Relaxed structures: Ag2ZrCl6

In Ag2ZrCl6, every Zr atom was replaced by Ti, Sn or Hf. Each began in the structure of Ag2ZrCl6, and the atoms and the lattice relaxed within its symmetry.

Ag2ZrCl6 (R-3), relaxed in r2SCAN (our DFT code):
{"group": "R-3", "cell": {"a": 6.682, "c": 17.723}, "sites": [["Ag", "6c", 0, 0, 0.2075], ["Cl", "18f", 0.0172, 0.3817, 0.7483], ["Zr", "3a", 0, 0, 0]]}

Ag2ZrCl6 (R-3), relaxed in PBEsol (our DFT code):
{"group": "R-3", "cell": {"a": 6.604, "c": 17.533}, "sites": [["Ag", "6c", 0, 0, 0.1994], ["Cl", "18f", 0.0179, 0.644, 0.7482], ["Zr", "3a", 0, 0, 0]]}

Ag2ZrCl6 (R-3), relaxed in AM05 (VASP):
{"group": "R-3", "cell": {"a": 6.775, "c": 17.761}, "sites": [["Ag", "6c", 0, 0, 0.1987], ["Cl", "18f", 0.0064, 0.7067, 0.081], ["Zr", "3a", 0, 0, 0]]}

Ag2ZrCl6 (R-3), relaxed in vdW-DF3-opt1 (Quantum ESPRESSO):
{"group": "R-3", "cell": {"a": 6.501, "c": 17.331}, "sites": [["Ag", "6c", 0, 0, 0.2074], ["Cl", "18f", 0.0031, 0.6237, 0.7487], ["Zr", "3a", 0, 0, 0]]}

Ag2ZrCl6 (R-3), relaxed in r2SCAN+SOC (our DFT code):
{"group": "R-3", "cell": {"a": 6.681, "c": 17.718}, "sites": [["Ag", "6c", 0, 0, 0.2078], ["Cl", "18f", 0.0171, 0.6353, 0.7483], ["Zr", "3a", 0, 0, 0]]}

Ag2TiCl6 (R-3), unstable to distortion according to a learned potential, relaxed in r2SCAN (our DFT code):
{"group": "R-3", "cell": {"a": 6.548, "c": 17.133}, "sites": [["Ag", "6c", 0, 0, 0.2168], ["Cl", "18f", 0.0231, 0.6291, 0.7463], ["Ti", "3a", 0, 0, 0]]}

Ag2TiCl6 (R-3), unstable to distortion according to a learned potential, relaxed in PBEsol (our DFT code):
{"group": "R-3", "cell": {"a": 6.453, "c": 17.018}, "sites": [["Ag", "6c", 0, 0, 0.2085], ["Cl", "18f", 0.0225, 0.3865, 0.7462], ["Ti", "3a", 0, 0, 0]]}

Ag2TiCl6 (R-3), unstable to distortion according to a learned potential, relaxed in AM05 (VASP):
{"group": "R-3", "cell": {"a": 6.599, "c": 17.224}, "sites": [["Ag", "6c", 0, 0, 0.2085], ["Cl", "18f", 0.0166, 0.2979, 0.0791], ["Ti", "3a", 0, 0, 0]]}

Ag2TiCl6 (R-3), unstable to distortion according to a learned potential, relaxed in vdW-DF3-opt1 (Quantum ESPRESSO):
{"group": "R-3", "cell": {"a": 6.378, "c": 16.839}, "sites": [["Ag", "6c", 0, 0, 0.2161], ["Cl", "18f", 0.0111, 0.3922, 0.7468], ["Ti", "3a", 0, 0, 0]]}

Ag2TiCl6 (R-3), unstable to distortion according to a learned potential, relaxed in r2SCAN+SOC (our DFT code):
{"group": "R-3", "cell": {"a": 6.548, "c": 17.132}, "sites": [["Ag", "6c", 0, 0, 0.217], ["Cl", "18f", 0.023, 0.394, 0.7463], ["Ti", "3a", 0, 0, 0]]}

Ag2SnCl6 (R-3), relaxed in r2SCAN (our DFT code) (doubtful: two programs disagree under PBEsol):
{"group": "R-3", "cell": {"a": 6.724, "c": 17.841}, "sites": [["Ag", "6c", 0, 0, 0.3176], ["Cl", "18f", 0.0182, 0.7102, 0.0795], ["Sn", "3a", 0, 0, 0]]}

Ag2SnCl6 (R-3), relaxed in PBEsol (our DFT code) (doubtful: two programs disagree under PBEsol):
{"group": "R-3", "cell": {"a": 6.642, "c": 18.484}, "sites": [["Ag", "6c", 0, 0, 0.3289], ["Cl", "18f", 0.0051, 0.6991, 0.0766], ["Sn", "3a", 0, 0, 0]]}

Ag2SnCl6 (R-3), relaxed in vdW-DF3-opt1 (Quantum ESPRESSO):
{"group": "R-3", "cell": {"a": 6.603, "c": 16.731}, "sites": [["Ag", "6c", 0, 0, 0.3031], ["Cl", "18f", 0.0123, 0.3772, 0.7515], ["Sn", "3a", 0, 0, 0]]}

Ag2SnCl6 (R-3), relaxed in r2SCAN+SOC (our DFT code):
{"group": "R-3", "cell": {"a": 6.725, "c": 17.817}, "sites": [["Ag", "6c", 0, 0, 0.3169], ["Cl", "18f", 0.0188, 0.3083, 0.0796], ["Sn", "3a", 0, 0, 0]]}

Ag2HfCl6 (R-3), relaxed in r2SCAN (our DFT code) (doubtful: two programs disagree under PBEsol):
{"group": "R-3", "cell": {"a": 6.673, "c": 17.581}, "sites": [["Ag", "6c", 0, 0, 0.2111], ["Cl", "18f", 0.018, 0.3852, 0.748], ["Hf", "3a", 0, 0, 0]]}

Ag2HfCl6 (R-3), relaxed in PBEsol (our DFT code) (doubtful: two programs disagree under PBEsol):
{"group": "R-3", "cell": {"a": 6.597, "c": 17.43}, "sites": [["Ag", "6c", 0, 0, 0.2028], ["Cl", "18f", 0.0186, 0.641, 0.7481], ["Hf", "3a", 0, 0, 0]]}

Ag2HfCl6 (R-3), relaxed in AM05 (VASP):
{"group": "R-3", "cell": {"a": 6.755, "c": 17.654}, "sites": [["Ag", "6c", 0, 0, 0.2012], ["Cl", "18f", 0.0098, 0.2994, 0.0806], ["Hf", "3a", 0, 0, 0]]}

Ag2HfCl6 (R-3), relaxed in vdW-DF3-opt1 (Quantum ESPRESSO):
{"group": "R-3", "cell": {"a": 6.504, "c": 17.214}, "sites": [["Ag", "6c", 0, 0, 0.2121], ["Cl", "18f", 0.005, 0.3834, 0.7487], ["Hf", "3a", 0, 0, 0]]}

Ag2HfCl6 (R-3), relaxed in r2SCAN+SOC (our DFT code):
{"group": "R-3", "cell": {"a": 6.672, "c": 17.571}, "sites": [["Ag", "6c", 0, 0, 0.2117], ["Cl", "18f", 0.0182, 0.6326, 0.748], ["Hf", "3a", 0, 0, 0]]}

Ag2TiCl6 (R-3), held on the lattice of Ag2ZrCl6, relaxed in r2SCAN (our DFT code):
{"group": "R-3", "cell": {"a": 6.682, "c": 17.722}, "sites": [["Ag", "6c", 0, 0, 0.2096], ["Cl", "18f", 0.0199, 0.2965, 0.078], ["Ti", "3a", 0, 0, 0]]}

Ag2TiCl6 (R-3), held on the lattice of Ag2ZrCl6, relaxed in PBEsol (our DFT code):
{"group": "R-3", "cell": {"a": 6.604, "c": 17.532}, "sites": [["Ag", "6c", 0, 0, 0.2035], ["Cl", "18f", 0.0108, 0.7163, 0.0783], ["Ti", "3a", 0, 0, 0]]}

Ag2TiCl6 (R-3), held on the lattice of Ag2ZrCl6, relaxed in AM05 (VASP):
{"group": "R-3", "cell": {"a": 6.774, "c": 17.77}, "sites": [["Ag", "6c", 0, 0, 0.2034], ["Cl", "18f", 0.0064, 0.7215, 0.9222], ["Ti", "3a", 0, 0, 0]]}

Ag2TiCl6 (R-3), held on the lattice of Ag2ZrCl6, relaxed in vdW-DF3-opt1 (Quantum ESPRESSO):
{"group": "R-3", "cell": {"a": 6.502, "c": 17.332}, "sites": [["Ag", "6c", 0, 0, 0.212], ["Cl", "18f", 0.0223, 0.39, 0.7457], ["Ti", "3a", 0, 0, 0]]}

Ag2TiCl6 (R-3), held on the lattice of Ag2ZrCl6, relaxed in r2SCAN+SOC (our DFT code):
{"group": "R-3", "cell": {"a": 6.681, "c": 17.721}, "sites": [["Ag", "6c", 0, 0, 0.2099], ["Cl", "18f", 0.02, 0.7234, 0.078], ["Ti", "3a", 0, 0, 0]]}
